Relaxed structures from a DFT study of these cases:
- Si on Ga's site with added H near the interface of amorphous Al2O3 on amorphous InGa3Zn2O8
- Si on Ga's site near the interface of amorphous Al2O3 on amorphous InGa3Zn2O8

They can include metastable forms and reference structures, such as a clean host or a free molecule. Learned potentials proposed many of the starting structures, and made any amorphous part.

A periodic cell (Al52Ga29In10O158SiZn20, charge +1), relaxed in r2SCAN:
270
Lattice="11 0 0 0 11 0 0 0 25.3497" pbc="T T T"
Ga 8.368 3.894 0.223
O 7.868 9.376 0.225
O 0.282 9.903 0.283
In 2.516 3.9 0.425
Zn 7.558 0.331 0.706
Zn 3.606 0.68 0.674
O 5.633 7.186 0.758
Ga 9.584 9.09 0.926
Ga 5.545 5.227 0.955
Ga 3.42 7.329 1.006
O 5.785 3.186 1.207
O 3.686 5.463 1.163
O 8.938 5.454 1.159
In 10.967 6.187 1.231
O 1.505 7.722 1.198
O 8.971 2.811 1.614
O 2.981 2.29 1.673
Zn 10.917 2.873 1.681
O 3.271 10.124 1.74
O 0.358 0.991 1.762
Zn 1.427 9.696 1.908
O 8.975 10.553 2.138
O 6.26 0.349 2.168
O 0.765 4.472 2.317
O 9.854 7.792 2.325
Ga 6.013 2.087 2.619
O 5.999 5.488 2.803
Zn 8.295 6.396 2.766
O 3.92 7.824 2.77
Ga 10.28 0.384 3.148
O 7.254 7.988 3.125
Zn 8.658 3.664 3.269
Ga 5.611 7.273 3.295
Ga 2.783 2.002 3.449
Ga 3.828 9.882 3.457
In 7.269 10.007 3.451
O 0.353 9.829 3.61
O 4.615 2.533 3.863
Zn 4.736 4.564 3.876
O 0.937 6.731 3.88
O 7.243 2.443 3.958
Ga 10.683 8.068 3.965
Ga 1.232 4.831 4.066
O 2.821 0.347 4.155
O 9.974 1.841 4.289
O 8.708 5.223 4.308
Zn 2.789 7.14 4.299
O 5.4 9.801 4.396
O 1.712 2.955 4.561
O 3.084 5.21 4.667
O 8.604 10.674 4.942
O 2.938 8.912 5.032
O 5.152 7.23 5.138
Zn 1.57 10.314 5.144
Ga 8.279 1.516 5.226
Ga 5.455 2.447 5.559
O 5.872 4.26 5.626
O 10.01 7.987 5.649
Zn 10.666 2.923 5.823
O 0.484 4.711 5.817
Ga 4.62 8.865 5.95
O 6.63 1.175 6.161
In 7.783 4.963 6.199
Zn 4.782 5.856 6.364
O 8.727 2.872 6.514
In 2.406 3.842 6.487
Zn 10.674 6.303 6.613
O 4.003 2.416 6.723
In 9.067 9.553 6.677
O 0.516 10.263 6.718
O 4.519 10.45 6.996
O 7.036 9.146 7.203
O 0.898 2.465 7.41
Ga 6.296 10.818 7.407
O 9.095 5.757 7.516
O 1.238 7.034 7.54
Zn 1.436 0.609 7.716
O 3.613 5.062 7.695
O 6.228 6.015 7.693
O 4.182 8.048 7.742
Ga 0.763 8.733 7.827
O 8.729 0.245 8.057
Ga 4.369 1.889 8.436
In 7.953 2.231 8.491
O 10.001 8.866 8.512
Zn 2.859 6.705 8.58
Ga 3.805 9.765 8.647
O 6.05 1.16 8.734
In 6.149 7.84 8.738
O 3.061 0.696 8.848
Ga 5.337 4.82 8.916
O 1.989 9.42 8.97
O 7.022 4 9.114
Ga 0.269 2.733 9.159
Zn 8.687 5.132 9.297
O 0.177 0.853 9.638
O 9.569 3.222 9.552
O 4.392 3.281 9.649
O 5.433 9.679 9.628
Ga 9.521 10.903 9.74
O 1.491 3.96 9.796
O 4.563 6.309 9.917
Ga 9.383 7.876 9.96
O 7.655 7.247 10.078
Zn 1.83 0.023 10.325
O 10.104 6.248 10.269
Zn 6.253 0.225 10.568
O 8.17 0.98 10.563
Ga 2.945 3.319 10.767
O 2.283 6.817 10.783
O 9.741 9.456 10.983
In 0.65 5.354 11.23
O 2.95 9.832 11.314
O 2.394 1.72 11.467
Si 3.998 6.288 11.505
In 9.136 2.552 11.69
Zn 7.425 6.252 11.83
O 3.326 4.75 11.923
Ga 2.134 8.357 11.902
O 5.324 0.991 12.096
O 10.973 3.492 12.103
O 8.201 4.462 12.153
O 5.507 6.045 12.208
Zn 3.639 0.221 12.492
O 10.297 0.956 12.789
Ga 1.038 1.534 12.778
O 3.558 7.432 12.763
Ga 9.84 9.139 12.814
O 8.374 7.89 12.92
O 0.595 8.326 13.001
Zn 4.702 4.566 13.318
O 0.543 5.67 13.313
O 1.964 0.04 13.477
Ga 6.258 1.67 13.497
O 8.101 2.019 13.65
O 6.127 3.511 13.776
Al 7.886 4.045 13.845
Al 0.168 4.051 13.897
O 1.377 2.762 14.035
O 6.684 10.297 13.982
Ga 7.2 8.579 14.134
Al 0.667 7.069 14.326
O 9.649 9.978 14.44
Ga 9.475 0.929 14.602
O 9.538 3.981 14.617
Al 3.827 7.486 14.585
O 7.511 5.618 14.748
O 4.27 5.702 14.926
O 5.765 7.643 14.993
O 3.394 9.242 15.03
O 2.179 6.821 15.146
Al 2.051 10.483 15.112
O 5.553 1.405 15.242
O 10.298 7.319 15.411
O 3.279 3.45 15.598
Al 5.914 5.793 15.613
Al 6.529 10.979 15.587
Al 1.615 2.544 15.803
O 0.844 4.322 15.824
Al 2.615 5.125 15.778
Al 8.73 6.488 15.783
O 10.585 1.885 15.893
O 8.118 8.273 15.922
O 2.376 0.946 16.029
Al 9.97 9.054 15.999
O 0.716 9.677 15.996
O 8.194 0.341 16.057
Al 4.796 2.775 16.169
Al 9.888 3.549 16.387
O 5.859 4.182 16.51
O 5.735 9.805 16.572
Al 4.077 9.335 16.673
Al 6.429 8.17 16.849
O 9.053 5.17 16.932
O 8.167 2.874 16.983
O 6.816 6.394 17.137
O 4.312 7.669 17.129
Al 7.387 4.408 17.389
O 2.688 5.359 17.54
Al 8.114 1.245 17.572
O 2.972 10.19 17.612
O 4.416 1.982 17.676
Al 1.229 9.649 17.729
O 1.663 2.584 17.76
Al 2.808 1.038 17.898
O 10.251 9.143 18.023
Al 3.011 6.996 18.146
O 10.435 3.478 18.188
O 1.522 7.975 18.169
O 6.641 0.618 18.319
Al 1.349 4.361 18.314
Al 0.064 1.825 18.533
O 6.977 8.536 18.488
O 1.014 0.219 18.563
O 9.496 0.855 18.568
O 0.255 5.734 18.554
Al 9.602 5.06 18.934
Al 10.897 7.431 18.92
Al 7.391 6.836 18.965
O 9.139 6.884 19.037
O 7.624 4.82 19.092
Al 5.24 1.576 19.212
Al 9.571 10.253 19.35
Al 6.489 10.075 19.401
O 3.507 0.931 19.658
O 4.845 9.36 19.671
O 3.556 6.812 19.789
O 6.08 2.93 20.124
O 2.008 4.261 20.053
O 6.062 6.452 20.082
O 0.612 1.903 20.242
O 8.077 10.089 20.234
Al 1.113 0.152 20.466
Al 6.241 4.714 20.538
O 5.831 0.483 20.619
O 0.32 7.502 20.64
O 2.226 9.74 20.583
O 9.896 4.722 20.663
Al 5.02 7.842 20.655
Al 3.895 10.481 20.68
Al 3.046 5.508 20.832
O 10.577 10.298 20.756
Al 1.422 3.048 21.239
O 4.476 4.616 21.397
Al 6.677 1.836 21.486
Al 0.15 5.844 21.532
Al 1.845 8.157 21.533
O 6.373 8.576 21.626
O 1.901 6.255 21.939
O 3.703 8.196 21.899
Al 7.72 9.579 21.903
O 8.358 2.356 21.972
O 7.29 4.895 22.032
Al 8.979 4.227 22.139
O 1.121 0.401 22.265
O 2.792 2.457 22.251
O 0.511 3.986 22.388
O 4.025 10.938 22.484
Al 10.741 10.18 22.586
Al 4.228 3.406 22.672
O 9.21 9.065 22.72
O 5.723 2.476 22.845
O 9.878 6.052 22.753
O 7.207 0.105 22.857
Al 2.587 0.83 23.044
O 0.923 8.827 23.035
Al 8.545 1.365 23.462
Al 6.668 5.769 23.454
O 5.092 6.388 23.463
Al 4.299 7.908 23.504
Al 5.478 10.803 23.536
Al 9.333 7.481 23.551
O 10.05 0.484 23.869
O 9.334 3.787 23.941
Al 0.101 3.974 24.067
O 7.668 7.113 24.053
O 5.466 9.143 24.161
O 4.11 3.494 24.431
O 2.163 0.56 24.698
O 2.965 8.019 24.651
Al 5.77 2.607 24.769
O 6.699 4.572 24.828
Al 1.136 8.394 24.785
O 5.184 0.874 24.903
O 7.599 1.926 24.865
O 0.978 5.177 24.994
O 10.347 7.708 24.992
O 0.564 2.604 25.087
Al 6.66 8.192 25.081
Al 0.454 0.758 25.232

A periodic cell (Al52Ga29In10O158SiZn20, charge +1), relaxed in r2SCAN:
270
Lattice="11 0 0 0 11 0 0 0 25.3497" pbc="T T T"
Ga 8.37 3.89 0.215
O 7.854 9.382 0.226
O 0.281 9.901 0.275
In 2.529 3.904 0.424
Zn 7.534 0.336 0.721
Zn 3.603 0.685 0.686
O 5.618 7.193 0.743
Ga 9.579 9.1 0.913
Ga 5.551 5.241 0.978
Ga 3.437 7.337 1.017
O 5.786 3.207 1.214
O 8.935 5.45 1.167
O 3.688 5.465 1.175
In 10.969 6.19 1.244
O 1.511 7.723 1.204
O 9 2.808 1.594
O 0.364 0.986 1.748
O 2.986 2.3 1.69
Zn 10.95 2.872 1.673
O 3.286 10.111 1.739
Zn 1.434 9.704 1.894
O 8.967 10.558 2.137
O 6.267 0.391 2.216
O 0.759 4.475 2.347
O 9.848 7.804 2.312
Ga 6.032 2.138 2.646
Zn 8.28 6.427 2.746
O 5.992 5.525 2.834
O 3.914 7.815 2.805
Ga 10.278 0.395 3.134
Zn 8.723 3.709 3.226
O 7.243 8.003 3.152
Ga 5.602 7.302 3.38
Ga 2.809 2.035 3.473
Ga 3.832 9.88 3.462
In 7.267 10.024 3.476
O 0.361 9.845 3.591
O 4.632 2.592 3.892
Zn 4.724 4.625 3.92
O 0.906 6.731 3.907
Ga 10.672 8.095 3.95
O 7.279 2.541 3.95
Ga 1.224 4.826 4.099
O 2.858 0.368 4.151
O 10.008 1.863 4.274
O 8.76 5.261 4.278
Zn 2.749 7.155 4.335
O 5.395 9.764 4.413
O 1.734 2.961 4.607
O 3.069 5.233 4.721
O 8.614 10.722 4.937
O 2.913 8.931 5.05
Zn 1.566 10.373 5.119
Ga 8.297 1.567 5.189
O 5.135 7.235 5.22
Ga 5.464 2.52 5.589
O 9.982 8.044 5.623
O 5.894 4.33 5.67
Zn 10.743 2.872 5.85
O 0.487 4.706 5.856
Ga 4.566 8.867 5.99
O 6.626 1.201 6.097
In 7.843 4.962 6.148
O 8.763 2.887 6.501
Zn 4.804 5.888 6.492
Zn 10.692 6.365 6.539
In 2.428 3.915 6.555
In 9.111 9.636 6.69
O 0.508 10.34 6.679
O 4.043 2.502 6.782
O 4.488 10.459 7.002
O 7.073 9.239 7.227
Ga 6.257 10.87 7.344
O 1.289 7.1 7.401
O 0.979 2.466 7.47
O 9.116 5.815 7.465
Ga 0.809 8.782 7.746
Zn 1.527 0.586 7.767
O 3.604 5.143 7.822
O 6.247 6.071 7.808
O 4.163 8.069 7.861
O 8.911 0.304 8.095
Ga 4.443 1.976 8.492
In 8.047 2.233 8.488
O 10.076 8.855 8.467
O 6.122 1.201 8.692
Zn 2.763 6.738 8.677
Ga 3.828 9.822 8.705
In 6.174 7.934 8.774
O 3.158 0.781 8.931
O 1.973 9.621 8.856
Ga 5.439 4.891 9.043
O 7.112 4.004 9.122
Ga 0.398 2.748 9.233
Zn 8.758 5.095 9.192
O 9.677 3.254 9.53
O 4.514 3.35 9.714
O 5.452 9.752 9.656
O 0.265 0.914 9.788
Ga 9.612 10.96 9.805
O 1.62 3.998 9.875
Ga 9.431 7.952 9.914
O 7.681 7.5 10.1
O 4.805 6.319 10.226
Zn 1.923 0.076 10.392
O 9.892 6.238 10.401
O 1.894 6.944 10.508
Zn 6.32 0.258 10.554
O 8.216 1.021 10.566
Ga 3.102 3.432 10.865
O 9.824 9.489 10.994
In 0.597 5.399 11.166
O 3.002 9.776 11.283
O 2.519 1.818 11.54
In 9.175 2.576 11.684
Zn 7.939 6.268 11.691
Ga 2.2 8.236 11.785
Si 4.586 6.309 11.851
O 5.347 1.004 12.062
O -0.001 3.522 12.073
O 8.214 4.428 12.143
O 3.801 4.796 12.059
Zn 3.708 0.139 12.502
O 6.05 6.683 12.484
O 10.326 1.026 12.805
Ga 1.094 1.542 12.763
O 3.63 7.353 12.761
Ga 9.887 9.1 12.832
O 8.529 7.791 12.94
O 0.684 8.321 12.962
O 0.66 5.646 13.261
Ga 6.231 1.826 13.406
O 2 0.042 13.453
O 8.073 2.074 13.622
Ga 6.815 8.175 13.565
O 6.038 3.632 13.693
Zn 4.178 4.086 13.808
Al 7.862 4.071 13.835
O 6.614 9.973 13.755
Al 0.19 4.059 13.86
O 1.425 2.786 14.015
Al 0.737 7.064 14.246
O 9.744 9.986 14.43
Ga 9.489 0.913 14.569
O 9.563 4.012 14.594
O 7.538 5.598 14.784
Al 3.826 7.478 14.827
O 4.262 5.686 15.002
O 3.446 9.28 15.018
O 5.566 1.317 15.111
O 5.809 7.587 15.067
Al 2.067 10.458 15.093
O 2.169 6.799 15.17
O 10.392 7.264 15.329
Al 6.538 10.801 15.29
O 3.364 3.412 15.503
Al 5.931 5.761 15.633
Al 8.834 6.464 15.721
Al 1.544 2.495 15.794
O 0.887 4.301 15.81
Al 2.581 5.125 15.828
O 8.123 0.337 15.902
O 10.606 1.895 15.854
O 2.366 0.934 16.009
Al 10.012 8.98 15.956
O 0.754 9.636 16.001
O 8.32 8.187 16.061
Al 4.868 2.664 16.161
Al 9.868 3.54 16.375
O 5.891 4.101 16.479
O 5.809 9.771 16.495
Al 6.67 8.197 16.746
Al 4.138 9.352 16.689
O 8.182 2.844 16.948
O 9.062 5.162 16.929
O 4.102 7.631 16.95
O 6.748 6.366 17.177
Al 7.403 4.391 17.377
Al 8.07 1.181 17.469
O 2.67 5.303 17.571
O 2.994 10.183 17.61
O 4.421 1.927 17.653
O 1.665 2.57 17.733
Al 1.241 9.621 17.738
Al 2.796 1.014 17.895
Al 2.964 6.97 18.131
O 10.291 9.119 18.06
O 10.443 3.464 18.174
O 1.505 7.955 18.206
O 6.642 0.598 18.323
Al 1.314 4.331 18.34
O 9.484 0.808 18.464
Al 0.045 1.797 18.515
O 6.968 8.532 18.465
O 1.026 0.212 18.551
O 0.239 5.725 18.573
Al 9.583 5.055 18.947
Al 7.362 6.825 18.939
Al 10.868 7.432 18.939
O 7.626 4.774 19.087
O 9.112 6.864 19.063
Al 5.245 1.547 19.21
Al 9.569 10.24 19.33
Al 6.489 10.052 19.391
O 4.832 9.343 19.638
O 3.503 0.927 19.655
O 3.57 6.79 19.756
O 6.069 2.904 20.128
O 2.002 4.239 20.057
O 6.068 6.434 20.089
O 0.597 1.897 20.225
O 8.079 10.086 20.223
Al 1.112 0.149 20.46
Al 6.245 4.693 20.533
O 5.816 0.453 20.62
Al 5.016 7.827 20.636
O 2.221 9.737 20.58
O 9.896 4.698 20.669
O 0.297 7.499 20.66
O 10.566 10.315 20.748
Al 3.9 10.469 20.673
Al 3.049 5.495 20.815
Al 1.413 3.029 21.241
O 4.475 4.601 21.39
Al 6.671 1.808 21.489
Al 0.147 5.832 21.533
Al 1.835 8.152 21.528
O 6.365 8.587 21.595
O 1.905 6.248 21.919
O 3.699 8.187 21.881
Al 7.717 9.578 21.89
O 8.351 2.345 21.971
O 7.287 4.88 22.034
Al 8.971 4.209 22.139
O 2.79 2.444 22.248
O 1.117 0.405 22.259
O 0.522 3.982 22.392
O 4.021 10.928 22.485
Al 10.735 10.18 22.577
Al 4.226 3.393 22.665
O 9.206 9.062 22.714
O 5.717 2.457 22.847
O 9.879 6.038 22.761
O 7.203 0.106 22.85
Al 2.585 0.82 23.042
O 0.923 8.829 23.033
Al 6.665 5.766 23.45
O 5.091 6.388 23.444
Al 8.543 1.365 23.466
Al 9.334 7.476 23.545
Al 4.293 7.904 23.491
Al 5.474 10.806 23.537
O 10.048 0.483 23.867
O 9.338 3.768 23.937
O 7.666 7.115 24.047
Al 0.104 3.974 24.068
O 5.463 9.141 24.145
O 4.11 3.488 24.427
O 2.965 8.012 24.65
O 2.169 0.552 24.699
Al 5.768 2.609 24.774
O 6.7 4.578 24.831
Al 1.137 8.389 24.783
O 5.191 0.868 24.919
O 7.592 1.927 24.87
O 0.974 5.173 25.01
O 10.346 7.705 24.989
O 0.583 2.603 25.079
Al 6.653 8.195 25.07
Al 0.456 0.755 25.222

A periodic cell (Al52Ga29In10O158SiZn20, charge +2, net moment 1 μB), relaxed in r2SCAN:
270
Lattice="11 0 0 0 11 0 0 0 25.3497" pbc="T T T"
Ga 8.38 3.841 0.178
O 7.856 9.365 0.241
O 0.308 9.887 0.281
In 2.553 3.894 0.421
Zn 7.526 0.329 0.679
Zn 3.631 0.642 0.688
O 5.637 7.17 0.74
Ga 9.6 9.084 0.89
Ga 5.575 5.223 0.996
Ga 3.476 7.322 1.032
O 8.958 5.405 1.096
O 5.817 3.19 1.224
O 3.713 5.446 1.188
In 10.976 6.176 1.186
O 1.536 7.698 1.203
O 9.05 2.728 1.519
Zn 10.992 2.861 1.623
O 0.422 0.978 1.75
O 3.018 2.275 1.679
O 3.324 10.065 1.751
Zn 1.47 9.656 1.895
O 9.004 10.532 2.119
O 6.287 0.369 2.2
O 0.769 4.477 2.296
O 9.857 7.773 2.282
Ga 6.03 2.109 2.652
Zn 8.288 6.354 2.663
O 3.959 7.775 2.842
O 6.005 5.487 2.867
Ga 10.321 0.365 3.099
Zn 8.788 3.536 3.179
O 7.292 7.914 3.204
Ga 2.799 1.979 3.45
In 7.302 9.955 3.386
Ga 5.636 7.254 3.474
Ga 3.874 9.817 3.476
O 0.384 9.815 3.594
O 4.624 2.554 3.898
Zn 4.703 4.582 3.909
O 0.93 6.753 3.926
Ga 10.662 8.075 3.924
O 7.281 2.488 3.971
Ga 1.189 4.847 4.041
O 8.86 5.147 4.139
O 2.906 0.321 4.155
O 9.946 1.793 4.248
Zn 2.786 7.13 4.373
O 5.462 9.673 4.386
O 1.676 2.912 4.545
O 3.033 5.185 4.648
O 8.56 10.63 4.937
O 3.012 8.884 5.117
Zn 1.63 10.281 5.109
Ga 8.248 1.455 5.217
O 5.182 7.141 5.317
Ga 5.423 2.431 5.602
O 9.933 7.998 5.592
Zn 10.751 2.813 5.729
O 5.914 4.243 5.711
O 0.411 4.689 5.773
In 7.926 4.763 5.931
Ga 4.739 8.853 6.021
O 6.592 1.144 6.152
In 2.371 3.88 6.44
O 8.764 2.791 6.508
Zn 10.574 6.301 6.506
Zn 4.929 5.75 6.606
In 8.883 9.447 6.632
O 3.963 2.451 6.745
O 0.547 10.378 6.656
O 4.53 10.444 7.034
O 6.876 9.067 7.18
O 0.919 2.479 7.382
O 8.934 5.768 7.359
O 1.046 7.159 7.438
Ga 6.319 10.84 7.513
Zn 1.551 0.657 7.64
O 3.442 5.105 7.693
Ga 0.699 8.88 7.757
O 4.171 8.054 7.928
O 8.493 0.181 8.031
O 6.084 5.967 8.133
Zn 2.727 6.782 8.178
Ga 4.343 1.961 8.46
In 7.963 2.266 8.5
O 9.952 9.02 8.497
O 6.027 1.278 8.746
Ga 3.794 9.804 8.684
O 3.067 0.728 8.885
In 6.134 7.885 8.918
O 1.955 9.442 8.946
Ga 0.266 2.702 9.113
Zn 8.605 5.245 9.18
Ga 5.481 4.777 9.4
O 9.599 3.258 9.517
O 7.12 3.941 9.454
O 0.132 0.833 9.57
O 5.485 9.798 9.606
O 4.337 3.301 9.74
Ga 9.492 10.873 9.65
O 1.455 3.916 9.858
O 7.8 7.28 10.029
Ga 9.504 7.956 9.968
O 10.17 6.279 10.07
Zn 1.77 10.978 10.299
O 8.179 0.992 10.524
Zn 6.252 0.322 10.59
O 4.794 6.073 10.583
Ga 2.871 3.248 10.834
O 2.18 6.755 10.893
O 9.835 9.509 10.993
In 0.453 5.254 11.21
O 2.989 9.798 11.283
O 2.31 1.64 11.478
In 9.07 2.578 11.64
Si 3.569 6.172 11.608
Zn 7.775 6.418 11.881
Ga 2.189 8.387 12.003
O 5.251 1.067 12.075
O 10.9 3.422 12.143
O 3.222 4.622 12.128
O 8.278 4.604 12.162
O 6.258 7.638 12.199
Zn 3.609 0.209 12.492
O 10.216 0.884 12.798
Ga 0.962 1.461 12.801
O 3.616 7.291 12.848
Ga 9.924 9.318 12.866
O 8.604 7.964 13.019
O 0.649 8.352 13.022
O 0.504 5.642 13.265
Ga 6.2 1.827 13.425
O 1.924 10.977 13.473
O 8.042 2.143 13.584
O 6.02 3.68 13.557
Ga 6.924 8.521 13.71
Zn 4.193 4.133 13.766
Al 7.852 4.119 13.814
Al 0.146 4.033 13.922
O 6.699 10.301 13.864
O 1.37 2.724 14.01
Al 0.665 7.044 14.276
O 9.746 10.038 14.542
Ga 9.442 0.938 14.628
O 9.509 4.004 14.634
O 7.516 5.659 14.743
Al 3.825 7.484 14.812
O 4.279 5.71 14.979
O 5.818 7.669 15.041
O 3.44 9.285 15.008
O 2.149 6.787 15.126
Al 2.06 10.46 15.132
O 5.548 1.452 15.166
O 10.374 7.276 15.406
O 3.335 3.453 15.478
Al 6.513 10.973 15.452
Al 5.932 5.833 15.624
Al 8.793 6.506 15.742
Al 1.528 2.505 15.794
O 0.873 4.315 15.757
Al 2.563 5.138 15.809
O 10.579 1.921 15.878
O 8.122 0.437 15.99
O 2.369 0.955 16.01
O 8.291 8.247 16.049
Al 10.022 8.998 16.03
O 0.771 9.627 16.036
Al 4.823 2.757 16.201
Al 9.817 3.553 16.406
O 5.883 4.169 16.461
O 5.785 9.812 16.522
Al 4.123 9.351 16.686
Al 6.662 8.248 16.771
O 9.032 5.192 16.933
O 4.09 7.629 16.932
O 8.151 2.889 17.017
O 6.755 6.415 17.169
Al 7.375 4.441 17.396
Al 8.067 1.242 17.566
O 2.652 5.316 17.552
O 2.995 10.203 17.603
O 4.399 1.989 17.682
O 1.653 2.594 17.726
Al 1.254 9.636 17.767
Al 2.79 1.036 17.903
Al 2.958 6.974 18.131
O 10.282 9.141 18.064
O 10.438 3.489 18.178
O 1.506 7.968 18.225
O 6.619 0.616 18.338
Al 1.313 4.349 18.353
O 9.491 0.845 18.515
Al 0.049 1.822 18.529
O 6.97 8.56 18.485
O 1.029 0.233 18.554
O 0.237 5.742 18.572
Al 9.579 5.078 18.952
Al 7.365 6.854 18.964
Al 10.871 7.443 18.956
O 7.613 4.819 19.1
O 9.114 6.889 19.068
Al 5.229 1.568 19.228
Al 9.575 10.262 19.347
Al 6.479 10.064 19.436
O 4.814 9.355 19.626
O 3.493 0.937 19.661
O 3.577 6.793 19.747
O 6.078 2.916 20.13
O 2.022 4.249 20.051
O 6.067 6.456 20.105
O 0.611 1.912 20.231
O 8.087 10.126 20.233
Al 1.12 0.163 20.468
Al 6.245 4.708 20.543
O 5.806 0.465 20.631
Al 5.011 7.846 20.63
O 2.219 9.741 20.575
O 9.901 4.707 20.665
O 0.296 7.499 20.675
Al 3.895 10.475 20.677
Al 3.063 5.506 20.819
O 10.58 10.318 20.756
Al 1.445 3.035 21.237
O 4.483 4.606 21.392
Al 6.681 1.813 21.489
Al 0.161 5.824 21.544
Al 1.84 8.156 21.53
O 6.368 8.641 21.555
O 8.364 2.343 21.944
O 1.918 6.258 21.919
O 3.704 8.194 21.879
Al 7.737 9.595 21.896
O 7.296 4.878 22.035
Al 8.977 4.203 22.125
O 1.128 0.413 22.266
O 2.808 2.444 22.251
O 0.55 3.995 22.373
O 4.029 10.924 22.485
Al 10.751 10.179 22.583
Al 4.241 3.396 22.667
O 9.22 9.056 22.713
O 5.728 2.457 22.846
O 9.888 6.015 22.773
O 7.223 0.115 22.852
Al 2.601 0.819 23.047
O 0.944 8.834 23.036
O 5.107 6.392 23.427
Al 8.577 1.39 23.454
Al 6.675 5.756 23.454
Al 9.345 7.465 23.533
Al 4.302 7.903 23.488
Al 5.491 10.802 23.525
O 10.063 0.475 23.873
O 9.365 3.705 23.904
Al 0.13 3.951 24.045
O 7.677 7.11 24.037
O 5.481 9.134 24.133
O 4.128 3.482 24.429
O 2.199 0.52 24.702
O 2.991 8.004 24.66
O 7.598 1.932 24.849
Al 5.778 2.604 24.77
O 6.707 4.562 24.826
Al 1.169 8.384 24.779
O 5.216 0.855 24.919
O 1 5.153 24.98
O 10.367 7.701 24.971
O 0.625 2.58 25.052
Al 6.66 8.18 25.061
Al 0.488 0.734 25.217
